Relaxed structures: Fm-3m Mg2Ge(110) on Pa-3 MgSe2(100)

3 cells of Mg2Ge(110) on 2 of MgSe2(100), with [001] along [010]; the film is strained by +1.6% and −4.2% in the plane and +0.9% along its normal. The learned potential PET-MAD placed the film on the substrate, for up to three pairs of terminations. DFT then relaxed up to 6 Å on each side of the interface, with the rest of the substrate held and the rest of the film rigid, and the same atoms of each slab alone.

The interface (30 Ge, 84 Mg and 48 Se atoms), relaxed in r2SCAN+rVV10:
162
Lattice="6.4411 0 0 0 12.8822 0 0 0 56" pbc="T T F"
Se 5.731 0.814 7.598
Se 3.928 4.031 7.593
Se 5.731 7.255 7.598
Se 3.928 10.472 7.593
Mg 3.337 0.027 8.524
Mg 6.322 3.251 8.524
Mg 3.337 6.468 8.524
Mg 6.322 9.692 8.524
Se 2.534 2.607 8.915
Se 0.686 5.831 8.918
Se 2.534 9.049 8.915
Se 0.686 12.272 8.918
Se 5.732 2.509 10.948
Se 3.929 5.727 10.95
Se 5.732 8.95 10.948
Se 3.929 12.168 10.95
Mg 3.185 3.2 11.541
Mg 0.034 6.424 11.544
Mg 3.185 9.642 11.541
Mg 0.034 12.865 11.544
Se 2.534 0.686 12.269
Se 0.686 3.907 12.269
Se 2.534 7.127 12.269
Se 0.686 10.348 12.269
Se 5.755 0.686 14.117
Se 3.907 3.907 14.117
Se 5.755 7.127 14.117
Se 3.907 10.348 14.117
Mg 3.22 0 14.803
Mg 0 3.22 14.803
Mg 3.22 6.441 14.803
Mg 0 9.662 14.803
Se 2.534 2.534 15.489
Se 0.686 5.755 15.489
Se 2.534 8.976 15.489
Se 0.686 12.196 15.489
Se 5.755 2.534 17.337
Se 3.907 5.755 17.337
Se 5.755 8.976 17.337
Se 3.907 12.196 17.337
Mg 0 0 18.024
Mg 3.22 3.22 18.024
Mg 0 6.441 18.024
Mg 3.22 9.662 18.024
Se 2.534 0.686 18.71
Se 0.686 3.907 18.71
Se 2.534 7.127 18.71
Se 0.686 10.348 18.71
Se 5.745 0.73 20.518
Se 5.696 7.121 20.532
Se 3.95 10.361 20.526
Se 3.918 3.944 20.572
Mg 3.248 0.013 21.238
Mg 6.434 3.237 21.3
Mg 3.198 6.458 21.329
Mg 6.427 9.609 21.27
Se 0.719 12.175 21.783
Se 2.542 2.555 21.921
Se 0.643 5.766 21.901
Se 2.538 9.027 21.903
Mg 5.988 0.267 23.804
Se 3.598 12.456 23.831
Se 6.1 8.951 23.865
Se 6.075 2.815 24.036
Se 3.429 5.928 24
Mg 3.752 9.923 24.025
Mg 3.578 3.369 24.192
Mg 5.938 6.393 24.176
Se 0.529 12.269 25.979
Mg 2.805 7.106 26.244
Mg 0.417 9.619 26.209
Se 2.985 9.661 26.443
Mg 3.062 12.403 26.386
Mg 0.061 1.939 26.477
Se 2.66 2.577 26.502
Se 0.324 6.016 26.599
Ge 4.379 1.38 28.012
Mg 1.853 4.489 27.978
Ge 4.65 6.706 28.127
Mg 5.835 11.904 28.252
Ge 5.644 8.994 28.532
Mg 3.072 10.161 30.02
Mg 2.817 1.731 30.199
Mg 6.019 1.864 30.199
Ge 1.205 8.195 30.233
Ge 1.164 12.489 30.225
Mg 6.063 6.022 30.298
Ge 1.265 3.924 30.414
Mg 2.879 6.098 30.388
Mg 6.256 10.341 30.761
Mg 2.735 12.479 32.524
Ge 4.397 1.772 32.55
Mg 2.805 3.9 32.608
Mg 6.033 3.92 32.594
Ge 4.387 6.081 32.607
Mg 6.025 8.147 32.629
Mg 2.733 8.278 32.59
Ge 4.379 10.37 32.624
Mg 6.017 12.583 32.595
Mg 2.803 1.778 34.863
Mg 5.99 1.779 34.863
Ge 1.178 3.926 34.864
Mg 2.803 6.073 34.863
Mg 5.99 6.073 34.863
Ge 1.178 8.22 34.864
Mg 2.803 10.367 34.863
Mg 5.99 10.367 34.863
Ge 1.178 12.514 34.864
Ge 4.398 1.779 37.126
Mg 2.769 3.926 37.126
Mg 6.024 3.926 37.126
Ge 4.398 6.073 37.126
Mg 2.769 8.22 37.126
Mg 6.024 8.22 37.126
Ge 4.398 10.367 37.126
Mg 2.769 12.514 37.126
Mg 6.024 12.514 37.126
Mg 2.803 1.778 39.388
Mg 5.99 1.779 39.389
Ge 1.178 3.926 39.389
Mg 2.803 6.073 39.388
Mg 5.99 6.073 39.389
Ge 1.178 8.22 39.389
Mg 2.803 10.367 39.388
Mg 5.99 10.367 39.389
Ge 1.178 12.514 39.389
Ge 4.398 1.779 41.652
Mg 2.769 3.926 41.652
Mg 6.024 3.926 41.651
Ge 4.398 6.073 41.652
Mg 2.769 8.22 41.652
Mg 6.024 8.22 41.651
Ge 4.398 10.367 41.652
Mg 2.769 12.514 41.652
Mg 6.024 12.514 41.651
Mg 2.803 1.778 43.914
Mg 5.99 1.779 43.914
Ge 1.178 3.926 43.914
Mg 2.803 6.073 43.914
Mg 5.99 6.073 43.914
Ge 1.178 8.22 43.914
Mg 2.803 10.367 43.914
Mg 5.99 10.367 43.914
Ge 1.178 12.514 43.914
Ge 4.396 1.778 46.237
Mg 2.74 3.924 46.194
Mg 6.048 3.924 46.194
Ge 4.396 6.072 46.237
Mg 2.74 8.218 46.194
Mg 6.048 8.218 46.194
Ge 4.396 10.366 46.237
Mg 2.74 12.512 46.194
Mg 6.048 12.512 46.194
Mg 2.668 1.776 48.38
Mg 6.124 1.775 48.376
Ge 1.177 3.922 48.449
Mg 2.668 6.07 48.38
Mg 6.124 6.069 48.376
Ge 1.177 8.216 48.449
Mg 2.668 10.365 48.38
Mg 6.124 10.363 48.376
Ge 1.177 12.51 48.449

The strained slab of Fm-3m Mg2Ge(110) alone (30 Ge and 60 Mg atoms), relaxed in r2SCAN+rVV10:
90
Lattice="6.4411 0 0 0 12.8822 0 0 0 33.6" pbc="T T F"
Ge 4.45 1.702 6.593
Ge 4.45 5.997 6.593
Ge 4.45 10.291 6.593
Mg 2.959 3.849 6.683
Mg 5.942 3.85 6.683
Mg 2.959 8.144 6.684
Mg 5.942 8.143 6.684
Mg 2.959 12.438 6.683
Mg 5.942 12.438 6.684
Ge 1.23 3.851 8.822
Ge 1.23 8.145 8.822
Ge 1.23 12.439 8.822
Mg 2.886 1.704 8.871
Mg 6.016 1.704 8.87
Mg 2.886 5.998 8.871
Mg 6.016 5.998 8.871
Mg 2.886 10.292 8.871
Mg 6.016 10.292 8.871
Mg 2.833 3.853 11.134
Mg 6.071 3.853 11.134
Mg 2.833 8.147 11.134
Mg 6.071 8.147 11.134
Mg 2.833 12.441 11.134
Mg 6.071 12.441 11.134
Ge 4.452 1.706 11.166
Ge 4.452 6 11.166
Ge 4.452 10.294 11.166
Mg 2.858 1.708 13.398
Mg 6.045 1.709 13.398
Ge 1.233 3.855 13.399
Mg 2.858 6.002 13.398
Mg 6.045 6.003 13.398
Ge 1.233 8.149 13.399
Mg 2.858 10.296 13.398
Mg 6.045 10.297 13.398
Ge 1.233 12.444 13.399
Ge 4.453 1.708 15.661
Mg 2.824 3.856 15.661
Mg 6.079 3.855 15.661
Ge 4.453 6.003 15.661
Mg 2.824 8.15 15.661
Mg 6.079 8.149 15.661
Ge 4.453 10.296 15.661
Mg 2.824 12.444 15.661
Mg 6.079 12.443 15.661
Mg 2.858 1.708 17.923
Mg 6.045 1.709 17.924
Ge 1.233 3.855 17.924
Mg 2.858 6.002 17.923
Mg 6.045 6.003 17.924
Ge 1.233 8.149 17.924
Mg 2.858 10.296 17.923
Mg 6.045 10.297 17.924
Ge 1.233 12.444 17.924
Ge 4.453 1.708 20.187
Mg 2.824 3.856 20.187
Mg 6.079 3.855 20.186
Ge 4.453 6.003 20.187
Mg 2.824 8.15 20.187
Mg 6.079 8.149 20.186
Ge 4.453 10.296 20.187
Mg 2.824 12.444 20.187
Mg 6.079 12.443 20.186
Mg 2.858 1.708 22.449
Mg 6.045 1.709 22.45
Ge 1.233 3.855 22.45
Mg 2.858 6.002 22.449
Mg 6.045 6.003 22.45
Ge 1.233 8.149 22.45
Mg 2.858 10.296 22.449
Mg 6.045 10.297 22.45
Ge 1.233 12.444 22.45
Mg 2.795 3.854 24.729
Mg 6.103 3.854 24.729
Mg 2.795 8.148 24.729
Mg 6.103 8.148 24.729
Mg 2.795 12.442 24.729
Mg 6.103 12.442 24.729
Ge 4.451 1.707 24.772
Ge 4.451 6.001 24.772
Ge 4.451 10.296 24.772
Mg 2.722 1.706 26.916
Mg 6.179 1.704 26.911
Mg 2.722 6 26.916
Mg 6.179 5.998 26.911
Mg 2.722 10.294 26.916
Mg 6.179 10.292 26.911
Ge 1.231 3.852 26.983
Ge 1.231 8.146 26.983
Ge 1.231 12.44 26.983
